Relaxed surfaces of Ti2AlGa (P4/mmm)

Miller indices refer to the conventional cell with roughly a = 2.8 Å, c = 8.0 Å. A slab's termination, or an adsorbate's site, needn't be the most stable one. Unless it was free, the lattice is the bulk crystal's, which may come from another functional.

A (110) slab (5 Al, 5 Ga and 10 Ti atoms), relaxed in r2SCAN:
20
Lattice="3.9667 0 0 0 8.0106 0 0 0 22.6335" pbc="T T F"
Ga 1.983 4.005 7.329
Al 1.983 0 7.385
Ti 0 2.058 7.386
Ti 0 5.953 7.386
Al 0 0 9.287
Ga 0 4.005 9.298
Ti 1.983 2.039 9.359
Ti 1.983 5.972 9.359
Al 1.983 0 11.317
Ti 0 2.036 11.317
Ga 1.983 4.005 11.317
Ti 0 5.975 11.317
Al 0 0 13.346
Ti 1.983 2.039 13.275
Ga 0 4.005 13.335
Ti 1.983 5.972 13.275
Al 1.983 0 15.248
Ti 0 2.058 15.247
Ti 0 5.953 15.247
Ga 1.983 4.005 15.305

A (110) slab with Cl added as an adsorbate (10 Al, 1 Cl, 10 Ga and 20 Ti atoms), relaxed in r2SCAN with the first 24 atoms held:
41
Lattice="7.9335 0 0 0 8.0106 0 0 0 22.6335" pbc="T T F"
Al 1.983 0 6.135
Al 5.95 0 6.135
Ti 0 2.058 6.136
Ti 3.967 2.058 6.136
Ga 1.983 4.005 6.079
Ga 5.95 4.005 6.079
Ti 0 5.953 6.136
Ti 3.967 5.953 6.136
Al 0 0 8.037
Al 3.967 0 8.037
Ga 0 4.005 8.048
Ga 3.967 4.005 8.048
Ti 1.983 2.039 8.109
Ti 5.95 2.039 8.109
Ti 1.983 5.972 8.109
Ti 5.95 5.972 8.109
Al 1.983 0 10.067
Al 5.95 0 10.067
Ti 0 2.036 10.067
Ti 3.967 2.036 10.067
Ga 1.983 4.005 10.067
Ga 5.95 4.005 10.067
Ti 0 5.975 10.067
Ti 3.967 5.975 10.067
Al 7.925 0 12.004
Ti 5.929 2.034 12.041
Ti 5.929 5.977 12.041
Al 3.969 0 12.094
Ti 2.011 2.035 12.059
Ga 0 4.005 12.058
Ga 3.964 4.005 12.111
Ti 2.011 5.976 12.059
Al 1.856 0 13.933
Al 6.099 0 13.923
Ti 7.919 2.094 13.963
Ti 7.919 5.917 13.963
Ti 3.967 2.066 14.079
Ga 2.017 4.005 14.088
Ga 5.911 4.005 14.076
Ti 3.967 5.944 14.079
Cl 3.593 0 15.715

A (110) slab with Cl added as an adsorbate (10 Al, 1 Cl, 10 Ga and 20 Ti atoms), relaxed in r2SCAN with the first 24 atoms held:
41
Lattice="7.9335 0 0 0 8.0106 0 0 0 22.6335" pbc="T T F"
Al 1.983 0 6.135
Al 5.95 0 6.135
Ti 0 2.058 6.136
Ti 3.967 2.058 6.136
Ga 1.983 4.005 6.079
Ga 5.95 4.005 6.079
Ti 0 5.953 6.136
Ti 3.967 5.953 6.136
Al 0 0 8.037
Al 3.967 0 8.037
Ga 0 4.005 8.048
Ga 3.967 4.005 8.048
Ti 1.983 2.039 8.109
Ti 5.95 2.039 8.109
Ti 1.983 5.972 8.109
Ti 5.95 5.972 8.109
Al 1.983 0 10.067
Al 5.95 0 10.067
Ti 0 2.036 10.067
Ti 3.967 2.036 10.067
Ga 1.983 4.005 10.067
Ga 5.95 4.005 10.067
Ti 0 5.975 10.067
Ti 3.967 5.975 10.067
Ti 1.953 2.035 12.048
Ti 5.981 2.035 12.05
Ga 3.967 4.005 11.976
Ti 1.953 5.975 12.048
Ti 5.981 5.975 12.05
Al 0 0 12.118
Al 3.967 0 12.082
Ga 7.932 4.005 12.1
Al 1.945 0 14.017
Al 5.99 0 14.019
Ti 3.966 2.022 13.971
Ga 2.174 4.005 13.951
Ga 5.759 4.005 13.956
Ti 3.966 5.989 13.971
Ti 0.002 2.062 14.089
Ti 0.002 5.949 14.089
Cl 0.01 4.005 15.804

A (110) slab with Cl added as an adsorbate (10 Al, 1 Cl, 10 Ga and 20 Ti atoms), relaxed in r2SCAN with the first 24 atoms held:
41
Lattice="7.9335 0 0 0 8.0106 0 0 0 22.6335" pbc="T T F"
Al 1.983 0 6.135
Al 5.95 0 6.135
Ti 0 2.058 6.136
Ti 3.967 2.058 6.136
Ga 1.983 4.005 6.079
Ga 5.95 4.005 6.079
Ti 0 5.953 6.136
Ti 3.967 5.953 6.136
Al 0 0 8.037
Al 3.967 0 8.037
Ga 0 4.005 8.048
Ga 3.967 4.005 8.048
Ti 1.983 2.039 8.109
Ti 5.95 2.039 8.109
Ti 1.983 5.972 8.109
Ti 5.95 5.972 8.109
Al 1.983 0 10.067
Al 5.95 0 10.067
Ti 0 2.036 10.067
Ti 3.967 2.036 10.067
Ga 1.983 4.005 10.067
Ga 5.95 4.005 10.067
Ti 0 5.975 10.067
Ti 3.967 5.975 10.067
Ti 1.988 2.034 12.033
Ti 5.946 2.034 12.033
Ti 1.977 5.975 12.016
Ti 5.956 5.975 12.016
Al 0 0.015 12.124
Al 3.967 0 12.073
Ga 0 3.986 12.108
Ga 3.967 4.004 12.073
Ti 3.967 2.057 13.976
Ga 1.992 4.015 14.02
Ga 5.941 4.015 14.02
Ti 0 5.937 13.987
Ti 3.967 5.955 14.002
Al 2.007 7.995 13.963
Al 5.926 7.995 13.963
Ti 0 2.072 14.243
Cl 0 1.883 16.479

A (110) slab with OH added as an adsorbate (10 Al, 10 Ga, 1 H, 1 O and 20 Ti atoms), relaxed in r2SCAN with the first 24 atoms held:
42
Lattice="7.9335 0 0 0 8.0106 0 0 0 22.6335" pbc="T T F"
Al 1.983 0 6.135
Al 5.95 0 6.135
Ti 0 2.058 6.136
Ti 3.967 2.058 6.136
Ga 1.983 4.005 6.079
Ga 5.95 4.005 6.079
Ti 0 5.953 6.136
Ti 3.967 5.953 6.136
Al 0 0 8.037
Al 3.967 0 8.037
Ga 0 4.005 8.048
Ga 3.967 4.005 8.048
Ti 1.983 2.039 8.109
Ti 5.95 2.039 8.109
Ti 1.983 5.972 8.109
Ti 5.95 5.972 8.109
Al 1.983 0 10.067
Al 5.95 0 10.067
Ti 0 2.036 10.067
Ti 3.967 2.036 10.067
Ga 1.983 4.005 10.067
Ga 5.95 4.005 10.067
Ti 0 5.975 10.067
Ti 3.967 5.975 10.067
Al 3.969 0 12.05
Al 7.93 0 12.02
Ti 5.925 2.037 12.046
Ti 5.925 5.973 12.046
Ti 2.017 2.039 12.063
Ga 3.966 4.005 12.143
Ga 7.931 4.005 12.058
Ti 2.017 5.972 12.063
Al 6.113 0 13.929
Al 1.88 0 13.967
Ti 7.92 2.101 13.974
Ti 7.92 5.909 13.974
Ti 3.947 1.995 14.076
Ga 2.028 4.005 14.111
Ga 5.89 4.005 14.092
Ti 3.947 6.015 14.076
O 3.408 0 15.15
H 3.25 0 16.102

A (110) slab with OH added as an adsorbate (10 Al, 10 Ga, 1 H, 1 O and 20 Ti atoms), relaxed in r2SCAN with the first 24 atoms held:
42
Lattice="7.9335 0 0 0 8.0106 0 0 0 22.6335" pbc="T T F"
Al 1.983 0 6.135
Al 5.95 0 6.135
Ti 0 2.058 6.136
Ti 3.967 2.058 6.136
Ga 1.983 4.005 6.079
Ga 5.95 4.005 6.079
Ti 0 5.953 6.136
Ti 3.967 5.953 6.136
Al 0 0 8.037
Al 3.967 0 8.037
Ga 0 4.005 8.048
Ga 3.967 4.005 8.048
Ti 1.983 2.039 8.109
Ti 5.95 2.039 8.109
Ti 1.983 5.972 8.109
Ti 5.95 5.972 8.109
Al 1.983 0 10.067
Al 5.95 0 10.067
Ti 0 2.036 10.067
Ti 3.967 2.036 10.067
Ga 1.983 4.005 10.067
Ga 5.95 4.005 10.067
Ti 0 5.975 10.067
Ti 3.967 5.975 10.067
Ti 1.974 2.015 12.044
Ti 5.951 2.044 12.014
Ti 5.96 5.953 12.014
Al 3.984 0.002 12.073
Al 7.929 0.003 12.118
Ga 0.018 3.985 12.07
Ga 3.956 4.013 12.058
Ti 1.967 6.007 12.06
Al 2.025 0.032 14.048
Ti 4.019 2.098 13.957
Ga 2.001 4.013 14.043
Ti 3.976 5.935 13.985
Ti 7.876 5.863 13.974
Al 5.901 7.996 13.967
Ti 0.078 2.07 14.105
Ga 5.971 3.978 14.063
O 1.009 0.829 15.439
H 0.495 0.312 16.069

A (110) slab with OH added as an adsorbate (10 Al, 10 Ga, 1 H, 1 O and 20 Ti atoms), relaxed in r2SCAN with the first 24 atoms held:
42
Lattice="7.9335 0 0 0 8.0106 0 0 0 22.6335" pbc="T T F"
Al 1.983 0 6.135
Al 5.95 0 6.135
Ti 0 2.058 6.136
Ti 3.967 2.058 6.136
Ga 1.983 4.005 6.079
Ga 5.95 4.005 6.079
Ti 0 5.953 6.136
Ti 3.967 5.953 6.136
Al 0 0 8.037
Al 3.967 0 8.037
Ga 0 4.005 8.048
Ga 3.967 4.005 8.048
Ti 1.983 2.039 8.109
Ti 5.95 2.039 8.109
Ti 1.983 5.972 8.109
Ti 5.95 5.972 8.109
Al 1.983 0 10.067
Al 5.95 0 10.067
Ti 0 2.036 10.067
Ti 3.967 2.036 10.067
Ga 1.983 4.005 10.067
Ga 5.95 4.005 10.067
Ti 0 5.975 10.067
Ti 3.967 5.975 10.067
Al 0 0 12.036
Al 3.967 0 12.028
Ti 1.95 2.027 12.06
Ti 5.984 2.027 12.06
Ga 0 4.005 12.118
Ga 3.967 4.005 12.079
Ti 1.95 5.984 12.06
Ti 5.984 5.984 12.06
Al 2.064 0 13.961
Al 5.869 0 13.961
Ti 3.967 2.064 13.99
Ti 3.967 5.946 13.99
Ti 0 2.039 14.062
Ga 1.953 4.005 14.095
Ga 5.981 4.005 14.095
Ti 0 5.971 14.062
O 0 0 15.063
H 0 0 16.031

A (110) slab with OH added as an adsorbate (10 Al, 10 Ga, 1 H, 1 O and 20 Ti atoms), relaxed in r2SCAN with the first 24 atoms held:
42
Lattice="7.9335 0 0 0 8.0106 0 0 0 22.6335" pbc="T T F"
Al 1.983 0 6.135
Al 5.95 0 6.135
Ti 0 2.058 6.136
Ti 3.967 2.058 6.136
Ga 1.983 4.005 6.079
Ga 5.95 4.005 6.079
Ti 0 5.953 6.136
Ti 3.967 5.953 6.136
Al 0 0 8.037
Al 3.967 0 8.037
Ga 0 4.005 8.048
Ga 3.967 4.005 8.048
Ti 1.983 2.039 8.109
Ti 5.95 2.039 8.109
Ti 1.983 5.972 8.109
Ti 5.95 5.972 8.109
Al 1.983 0 10.067
Al 5.95 0 10.067
Ti 0 2.036 10.067
Ti 3.967 2.036 10.067
Ga 1.983 4.005 10.067
Ga 5.95 4.005 10.067
Ti 0 5.975 10.067
Ti 3.967 5.975 10.067
Ti 1.989 2.032 12.031
Ti 5.944 2.032 12.032
Ti 1.977 5.976 12.015
Ti 5.956 5.976 12.014
Al 0 0.014 12.122
Al 3.966 0.001 12.078
Ga 0 3.982 12.112
Ga 3.966 4.003 12.07
Ti 3.966 2.056 13.975
Ga 2.002 4.02 14.024
Ga 5.93 4.02 14.022
Ti 0 5.941 13.983
Ti 3.966 5.949 14.009
Al 2.003 7.987 13.976
Al 5.93 7.987 13.975
Ti -0.001 2.052 14.303
O 7.929 1.916 16.1
H 7.925 1.302 16.834

A (102) slab (4 Al, 4 Ga and 8 Ti atoms), relaxed in r2SCAN:
16
Lattice="2.8049 0 0 0 9.7795 0 0 0 21.6379" pbc="T T F"
Ga 0 1.621 7.286
Al 0 6.515 7.317
Ti 1.402 4.021 7.418
Ti 1.402 9.025 7.461
Ga 0 0.065 9.671
Ti 1.402 2.481 9.68
Al 0 4.95 9.651
Ti 1.402 7.424 9.706
Ti 1.402 0.872 11.932
Al 0 3.346 11.987
Ti 1.402 5.815 11.958
Ga 0 8.231 11.967
Ti 1.402 4.275 14.22
Ti 1.402 9.051 14.177
Al 0 1.781 14.321
Ga 0 6.675 14.352

A (102) slab with Cl added as an adsorbate (12 Al, 1 Cl, 12 Ga and 24 Ti atoms), relaxed in r2SCAN with the first 24 atoms held:
49
Lattice="8.4147 0 0 0 9.7795 0 0 0 21.6379" pbc="T T F"
Ga 0 1.621 6.036
Ga 2.805 1.621 6.036
Ga 5.61 1.621 6.036
Al 0 6.515 6.067
Al 2.805 6.515 6.067
Al 5.61 6.515 6.067
Ti 1.402 4.021 6.168
Ti 4.207 4.021 6.168
Ti 7.012 4.021 6.168
Ti 1.402 9.025 6.211
Ti 4.207 9.025 6.211
Ti 7.012 9.025 6.211
Ga 0 0.065 8.421
Ga 2.805 0.065 8.421
Ga 5.61 0.065 8.421
Ti 1.402 2.481 8.43
Ti 4.207 2.481 8.43
Ti 7.012 2.481 8.43
Al 0 4.95 8.401
Al 2.805 4.95 8.401
Al 5.61 4.95 8.401
Ti 1.402 7.424 8.456
Ti 4.207 7.424 8.456
Ti 7.012 7.424 8.456
Ti 1.391 0.87 10.744
Ti 4.207 0.852 10.679
Ti 7.024 0.87 10.744
Al 2.812 3.331 10.735
Al 5.603 3.331 10.735
Al 0 3.356 10.702
Ti 1.408 5.806 10.681
Ti 4.207 5.801 10.708
Ti 7.006 5.806 10.681
Ga 0 8.219 10.748
Ga 2.792 8.223 10.743
Ga 5.623 8.223 10.743
Ti 1.409 4.256 12.937
Ti 7.005 4.256 12.937
Ti 4.207 9.049 12.936
Al 0 1.879 13.045
Ti 4.207 4.284 12.991
Ga 0 6.605 13.012
Ti 1.388 9.006 13.029
Ti 7.027 9.006 13.029
Al 2.82 1.787 13.069
Al 5.595 1.787 13.069
Ga 2.804 6.663 13.088
Ga 5.61 6.663 13.088
Cl 0 0.007 14.899

A (102) slab with Cl added as an adsorbate (12 Al, 1 Cl, 12 Ga and 24 Ti atoms), relaxed in r2SCAN with the first 24 atoms held:
49
Lattice="8.4147 0 0 0 9.7795 0 0 0 21.6379" pbc="T T F"
Ga 0 1.621 6.036
Ga 2.805 1.621 6.036
Ga 5.61 1.621 6.036
Al 0 6.515 6.067
Al 2.805 6.515 6.067
Al 5.61 6.515 6.067
Ti 1.402 4.021 6.168
Ti 4.207 4.021 6.168
Ti 7.012 4.021 6.168
Ti 1.402 9.025 6.211
Ti 4.207 9.025 6.211
Ti 7.012 9.025 6.211
Ga 0 0.065 8.421
Ga 2.805 0.065 8.421
Ga 5.61 0.065 8.421
Ti 1.402 2.481 8.43
Ti 4.207 2.481 8.43
Ti 7.012 2.481 8.43
Al 0 4.95 8.401
Al 2.805 4.95 8.401
Al 5.61 4.95 8.401
Ti 1.402 7.424 8.456
Ti 4.207 7.424 8.456
Ti 7.012 7.424 8.456
Ti 1.402 0.85 10.647
Ti 4.21 0.863 10.676
Ti 7.01 0.863 10.676
Ti 1.402 5.808 10.737
Ti 4.204 5.798 10.718
Ti 7.016 5.798 10.718
Ga 2.81 8.218 10.711
Ga 5.61 8.214 10.72
Ga 8.409 8.218 10.711
Al 0.011 3.336 10.775
Al 2.794 3.336 10.775
Al 5.61 3.338 10.758
Ti 4.224 9.043 12.93
Ti 6.995 9.043 12.93
Ti 1.402 9.056 12.895
Al 2.806 1.725 13.025
Al 8.413 1.725 13.025
Ti 4.195 4.267 12.999
Ti 7.024 4.267 12.999
Ga 0.005 6.735 13.029
Ga 2.8 6.735 13.029
Al 5.61 1.779 13.078
Ga 5.61 6.645 13.174
Ti 1.402 4.253 13.261
Cl 1.402 4.409 15.487

A (102) slab with OH added as an adsorbate (12 Al, 12 Ga, 1 H, 1 O and 24 Ti atoms), relaxed in r2SCAN with the first 24 atoms held:
50
Lattice="8.4147 0 0 0 9.7795 0 0 0 21.6379" pbc="T T F"
Ga 0 1.621 6.036
Ga 2.805 1.621 6.036
Ga 5.61 1.621 6.036
Al 0 6.515 6.067
Al 2.805 6.515 6.067
Al 5.61 6.515 6.067
Ti 1.402 4.021 6.168
Ti 4.207 4.021 6.168
Ti 7.012 4.021 6.168
Ti 1.402 9.025 6.211
Ti 4.207 9.025 6.211
Ti 7.012 9.025 6.211
Ga 0 0.065 8.421
Ga 2.805 0.065 8.421
Ga 5.61 0.065 8.421
Ti 1.402 2.481 8.43
Ti 4.207 2.481 8.43
Ti 7.012 2.481 8.43
Al 0 4.95 8.401
Al 2.805 4.95 8.401
Al 5.61 4.95 8.401
Ti 1.402 7.424 8.456
Ti 4.207 7.424 8.456
Ti 7.012 7.424 8.456
Ti 7.012 0.848 10.678
Ti 1.411 0.87 10.739
Ti 4.199 0.87 10.739
Al 2.805 3.35 10.71
Al 5.618 3.332 10.733
Al 8.407 3.332 10.733
Ti 1.399 5.802 10.692
Ti 4.211 5.802 10.692
Ti 7.012 5.804 10.706
Ga 0.01 8.221 10.739
Ga 2.805 8.214 10.736
Ga 5.6 8.221 10.739
Ti 1.408 4.227 12.944
Ti 4.202 4.227 12.944
Ti 7.012 9.044 12.944
Ti 7.012 4.293 12.981
Ti 1.424 9.017 12.988
Ti 4.185 9.017 12.989
Al 2.805 1.818 13.106
Al 5.636 1.779 13.057
Al 8.388 1.779 13.057
Ga 2.805 6.611 13.053
Ga 0.012 6.66 13.094
Ga 5.598 6.66 13.094
O 2.805 0.19 14.251
H 2.804 0.226 15.214

A (102) slab with OH added as an adsorbate (12 Al, 12 Ga, 1 H, 1 O and 24 Ti atoms), relaxed in r2SCAN with the first 24 atoms held:
50
Lattice="8.4147 0 0 0 9.7795 0 0 0 21.6379" pbc="T T F"
Ga 0 1.621 6.036
Ga 2.805 1.621 6.036
Ga 5.61 1.621 6.036
Al 0 6.515 6.067
Al 2.805 6.515 6.067
Al 5.61 6.515 6.067
Ti 1.402 4.021 6.168
Ti 4.207 4.021 6.168
Ti 7.012 4.021 6.168
Ti 1.402 9.025 6.211
Ti 4.207 9.025 6.211
Ti 7.012 9.025 6.211
Ga 0 0.065 8.421
Ga 2.805 0.065 8.421
Ga 5.61 0.065 8.421
Ti 1.402 2.481 8.43
Ti 4.207 2.481 8.43
Ti 7.012 2.481 8.43
Al 0 4.95 8.401
Al 2.805 4.95 8.401
Al 5.61 4.95 8.401
Ti 1.402 7.424 8.456
Ti 4.207 7.424 8.456
Ti 7.012 7.424 8.456
Ti 1.393 0.854 10.642
Ti 4.217 0.854 10.642
Ti 7.012 0.871 10.696
Ti 1.409 5.803 10.738
Ti 4.2 5.803 10.738
Ti 7.012 5.797 10.718
Ga 2.805 8.244 10.681
Ga 5.62 8.215 10.719
Ga 8.404 8.215 10.719
Al 0.008 3.343 10.768
Al 2.805 3.334 10.783
Al 5.602 3.343 10.768
Ga 2.805 6.82 12.933
Ti 1.38 9.065 12.894
Ti 4.23 9.065 12.894
Al 2.805 1.676 12.969
Ti 7.012 4.281 12.998
Ti 7.012 9.049 12.953
Al 0.01 1.778 13.069
Al 5.6 1.778 13.069
Ti 1.445 4.253 13.122
Ti 4.164 4.253 13.122
Ga 0.014 6.669 13.123
Ga 5.595 6.669 13.123
O 2.805 4.521 14.572
H 2.805 5.178 15.275
